Relaxed surfaces of HgCa23Sn4O32 (Cmmm)

Miller indices refer to the conventional cell with roughly a = 13.5 Å, b = 13.5 Å, c = 9.5 Å. A slab's termination, or an adsorbate's site, needn't be the most stable one. Unless it was free, the lattice is the bulk crystal's, which may come from another functional.

A (110) slab (46 Ca, 2 Hg, 64 O and 8 Sn atoms), relaxed in r2SCAN with the first 60 atoms held:
120
Lattice="9.5227 0 0 0 9.5285 0 0 0 32.0001" pbc="T T F"
O 4.761 2.385 12.289
O 0 7.144 12.298
Ca 0 0.002 12.569
O 2.378 0.002 12.569
Ca 4.761 0.002 12.569
O 7.144 0.002 12.569
Ca 2.385 2.382 12.568
Ca 7.138 2.382 12.568
Ca 0 4.766 12.569
O 2.381 4.766 12.569
Ca 4.761 4.766 12.569
O 7.141 4.766 12.569
Ca 2.385 7.15 12.57
Ca 7.138 7.15 12.57
O 0 2.387 12.84
O 4.761 7.146 12.85
O 0 0.296 14.909
Sn 0 2.397 14.937
O 0 4.494 14.948
O 4.761 5.046 14.95
O 4.761 9.249 14.947
O 2.098 2.381 14.953
O 7.425 2.381 14.953
Ca 2.385 4.766 14.953
Ca 7.138 4.766 14.953
O 2.656 7.148 14.952
Sn 4.761 7.15 14.954
O 6.867 7.148 14.952
Ca 2.367 9.524 14.962
Ca 7.155 9.524 14.962
O 0 2.425 17.038
O 4.761 7.142 17.053
Hg 0 0 17.334
O 2.451 0 17.334
Ca 4.761 0 17.334
O 7.071 0 17.334
Ca 2.367 2.372 17.339
Ca 7.155 2.372 17.339
Ca 0 4.764 17.334
O 2.378 4.764 17.334
Ca 4.761 4.764 17.334
O 7.144 4.764 17.334
Ca 2.367 7.157 17.329
Ca 7.155 7.157 17.329
O 4.761 2.386 17.614
O 0 7.104 17.629
Ca 2.367 0.004 19.705
Ca 7.155 0.004 19.705
O 4.761 0.28 19.72
O 2.656 2.381 19.715
Sn 4.761 2.379 19.713
O 6.867 2.381 19.715
O 4.761 4.483 19.717
Ca 2.385 4.763 19.714
Ca 7.138 4.763 19.714
O 0 5.035 19.72
Sn 0 7.131 19.73
O 2.098 7.147 19.714
O 7.425 7.147 19.714
O 0 9.233 19.758
O 0 2.436 7.575
O 4.761 7.152 7.607
Ca 2.43 7.167 7.849
Ca 7.093 7.167 7.849
O 2.432 0.008 7.874
O 7.091 0.008 7.874
Hg 0 0.17 7.854
Ca 2.315 2.377 7.858
Ca 7.208 2.377 7.858
Ca 0 4.718 7.871
O 2.373 4.769 7.885
O 7.15 4.769 7.885
Ca 4.761 4.856 7.869
Ca 4.761 9.449 7.875
O 4.761 2.389 8.024
O 0 7.132 8.047
Ca 2.353 0.009 10.191
Ca 7.17 0.009 10.191
O 4.761 0.29 10.183
O 2.66 2.385 10.174
Sn 4.761 2.382 10.161
O 6.862 2.385 10.174
O 4.761 4.48 10.183
Ca 2.384 4.772 10.193
Ca 7.139 4.772 10.193
O 0 5.051 10.182
Sn 0 7.151 10.179
O 2.096 7.154 10.176
O 7.427 7.154 10.176
O 0 9.234 10.27
O 4.761 2.38 21.814
O 0 7.137 21.825
Ca 4.761 0.008 22.086
Ca 2.391 2.378 22.093
Ca 7.131 2.378 22.093
Ca 4.761 4.749 22.094
Ca 0 4.767 22.097
O 2.381 4.762 22.144
O 7.142 4.762 22.144
Ca 2.373 7.145 22.093
Ca 7.15 7.145 22.093
Ca 0 9.51 22.119
O 2.38 9.526 22.145
O 7.143 9.526 22.145
O 0 2.375 22.228
O 4.761 7.143 22.222
Sn 0 2.38 24.283
Sn 4.761 7.144 24.278
O 2.041 2.38 24.442
O 7.481 2.38 24.442
O 0 4.42 24.444
O 4.761 5.103 24.442
O 2.721 7.145 24.441
O 6.802 7.145 24.441
O 4.761 9.186 24.441
O 0 0.339 24.453
Ca 2.386 0 24.553
Ca 7.136 0 24.553
Ca 2.381 4.762 24.55
Ca 7.141 4.762 24.55

A (110) slab (46 Ca, 2 Hg, 64 O and 8 Sn atoms), relaxed in r2SCAN with the first 60 atoms held:
120
Lattice="9.5227 0 0 0 9.5285 0 0 0 32.0181" pbc="T T F"
O 0 2.428 12.26
O 4.761 7.145 12.275
Ca 2.367 7.16 12.55
Ca 7.155 7.16 12.55
Hg 0 0.003 12.555
O 2.451 0.003 12.555
Ca 4.761 0.003 12.555
O 7.071 0.003 12.555
Ca 2.367 2.375 12.56
Ca 7.155 2.375 12.56
Ca 0 4.767 12.555
O 2.378 4.767 12.555
Ca 4.761 4.767 12.555
O 7.144 4.767 12.555
O 4.761 2.389 12.835
O 0 7.107 12.85
Ca 2.367 0.007 14.927
Ca 7.155 0.007 14.927
O 4.761 0.283 14.941
O 2.656 2.384 14.936
Sn 4.761 2.382 14.934
O 6.867 2.384 14.936
O 4.761 4.486 14.939
Ca 2.385 4.766 14.935
Ca 7.138 4.766 14.935
O 0 5.038 14.941
O 2.098 7.15 14.935
O 7.425 7.15 14.935
Sn 0 7.134 14.951
O 0 9.236 14.98
O 4.761 2.385 17.038
O 0 7.144 17.048
Ca 0 0.002 17.319
O 2.378 0.002 17.319
Ca 4.761 0.002 17.319
O 7.144 0.002 17.319
Ca 2.385 2.382 17.318
Ca 7.138 2.382 17.318
Ca 0 4.766 17.319
O 2.381 4.766 17.319
Ca 4.761 4.766 17.319
O 7.141 4.766 17.319
Ca 2.385 7.15 17.32
Ca 7.138 7.15 17.32
O 0 2.387 17.59
O 4.761 7.146 17.6
O 0 0.296 19.659
Sn 0 2.397 19.687
O 2.098 2.381 19.703
O 7.425 2.381 19.703
O 0 4.494 19.697
Ca 2.385 4.766 19.703
Ca 7.138 4.766 19.703
O 4.761 5.046 19.7
O 2.656 7.148 19.702
Sn 4.761 7.15 19.704
O 6.867 7.148 19.702
O 4.761 9.249 19.697
Ca 2.367 9.524 19.712
Ca 7.155 9.524 19.712
O 4.761 2.391 7.593
O 0 7.159 7.578
Ca 0 4.85 7.847
Ca 0 9.465 7.812
O 2.379 0.007 7.876
O 7.144 0.007 7.876
Ca 4.761 0.08 7.868
Ca 2.459 2.389 7.857
Ca 7.064 2.389 7.857
Ca 4.761 4.702 7.856
O 2.381 4.772 7.878
O 7.142 4.772 7.878
Ca 2.309 7.154 7.859
Ca 7.214 7.154 7.859
O 0 2.399 7.998
O 4.761 7.153 8.017
O 0 0.308 10.112
Sn 0 2.401 10.129
O 2.092 2.386 10.171
O 7.43 2.386 10.171
O 0 4.494 10.164
Ca 2.384 4.77 10.185
Ca 7.139 4.77 10.185
O 4.761 5.056 10.169
O 2.66 7.152 10.172
Sn 4.761 7.155 10.155
O 6.863 7.152 10.172
O 4.761 9.248 10.169
Ca 2.356 9.526 10.19
Ca 7.167 9.526 10.19
O 0 2.428 21.787
O 4.761 7.145 21.799
Hg 0 0.041 22.109
O 2.446 0.001 22.136
O 7.077 0.001 22.136
Ca 2.36 2.374 22.082
Ca 7.163 2.374 22.082
Ca 0 4.757 22.083
O 2.379 4.765 22.13
Ca 4.761 4.778 22.079
O 7.144 4.765 22.13
Ca 2.375 7.157 22.074
Ca 7.148 7.157 22.074
Ca 4.761 9.517 22.078
O 4.761 2.386 22.206
O 0 7.102 22.225
Sn 4.761 2.382 24.26
Sn 0 7.134 24.281
O 4.761 0.345 24.435
O 2.718 2.383 24.42
O 6.805 2.383 24.42
O 4.761 4.421 24.429
O 0 5.098 24.441
O 2.04 7.149 24.418
O 7.482 7.149 24.418
Ca 2.376 0.006 24.529
Ca 7.147 0.006 24.529
Ca 2.386 4.764 24.532
Ca 7.136 4.764 24.532
O 0 9.17 24.519

A (001) slab (46 Ca, 2 Hg, 64 O and 8 Sn atoms), relaxed in r2SCAN with the first 60 atoms held:
120
Lattice="9.5285 0 0 0.0031 9.5285 0 0 0 31.9597" pbc="T T F"
O 2.381 2.38 12.263
O 7.15 7.148 12.263
O 4.764 0 12.544
Ca 7.157 0.005 12.533
Ca 9.524 2.372 12.533
O 0.002 4.764 12.544
O 4.766 4.764 12.547
Ca 0.007 7.157 12.533
Ca 2.375 9.524 12.533
O 0 0 12.617
Ca 4.766 2.38 12.551
Ca 2.382 4.765 12.551
Ca 7.15 4.763 12.551
Ca 4.766 7.148 12.551
O 7.148 2.381 12.821
O 2.384 7.147 12.821
Ca 0 0 14.927
Ca 4.764 0 14.927
O 7.142 0.28 14.927
O 5.046 2.384 14.927
Sn 7.15 2.379 14.927
O 9.249 2.386 14.927
O 7.146 4.484 14.927
Ca 0.002 4.764 14.927
Ca 4.766 4.764 14.927
O 2.385 5.045 14.927
O 0.283 7.142 14.927
Sn 2.382 7.149 14.927
O 4.486 7.145 14.927
O 2.389 9.248 14.927
O 7.148 2.381 17.033
O 2.384 7.147 17.033
O 0 0 17.237
O 4.764 0 17.31
Ca 7.157 0.005 17.321
Ca 4.766 2.38 17.303
Ca 9.524 2.372 17.321
O 0.002 4.764 17.31
Ca 2.382 4.765 17.303
O 4.766 4.764 17.307
Ca 7.15 4.763 17.303
Ca 4.766 7.148 17.303
Ca 0.007 7.157 17.321
Ca 2.375 9.524 17.321
O 2.381 2.38 17.591
O 7.15 7.148 17.591
Hg 0 0 19.688
Ca 4.764 0 19.688
O 2.425 0.295 19.688
O 0.296 2.425 19.688
Sn 2.397 2.397 19.688
O 4.494 2.386 19.688
O 2.387 4.493 19.688
Ca 0.002 4.764 19.688
Ca 4.766 4.764 19.688
O 7.144 5.035 19.688
O 5.038 7.142 19.688
Sn 7.134 7.132 19.688
O 9.236 7.104 19.688
O 7.107 9.233 19.688
O 7.149 2.381 7.604
O 2.383 7.148 7.604
O 0 0 7.782
Ca 4.84 2.381 7.849
Ca 7.149 4.689 7.849
Ca 2.382 4.839 7.849
Ca 4.692 7.148 7.849
O 4.764 0 7.873
Ca 7.151 0.077 7.875
Ca 9.452 2.377 7.875
O 0.002 4.764 7.873
O 4.766 4.764 7.866
Ca 0.079 7.151 7.875
Ca 2.38 9.452 7.875
O 2.381 2.38 8.019
O 7.151 7.149 8.019
Sn 2.398 2.398 10.147
Sn 7.133 7.131 10.147
Hg 0 0 10.157
Ca 4.764 0 10.181
O 2.433 0.303 10.17
O 0.304 2.433 10.17
O 4.491 2.388 10.164
O 2.39 4.49 10.164
Ca 0.002 4.764 10.181
Ca 4.766 4.764 10.178
O 7.142 5.038 10.164
O 5.041 7.14 10.164
O 9.228 7.096 10.17
O 7.099 9.226 10.17
O 2.381 2.38 21.781
O 7.151 7.148 21.781
Ca 2.365 0.006 22.059
O 4.764 0 22.113
Ca 0.007 2.365 22.059
Ca 4.756 2.38 22.069
O 0.002 4.764 22.113
Ca 2.381 4.755 22.069
O 4.766 4.764 22.115
Ca 7.15 4.773 22.069
Ca 4.776 7.149 22.069
Ca 9.525 7.163 22.059
Ca 7.166 9.522 22.059
O 0 0 22.219
O 7.149 2.38 22.193
O 2.382 7.149 22.193
Sn 7.148 2.382 24.251
Sn 2.384 7.147 24.251
O 7.143 0.343 24.417
O 5.106 2.384 24.409
O 9.187 2.386 24.417
O 7.146 4.423 24.409
O 2.386 5.105 24.409
O 0.345 7.142 24.417
O 4.426 7.144 24.409
O 2.389 9.186 24.417
Ca 4.764 0 24.517
Ca 0.002 4.764 24.517
Ca 4.766 4.764 24.521
Ca 0 0 24.557
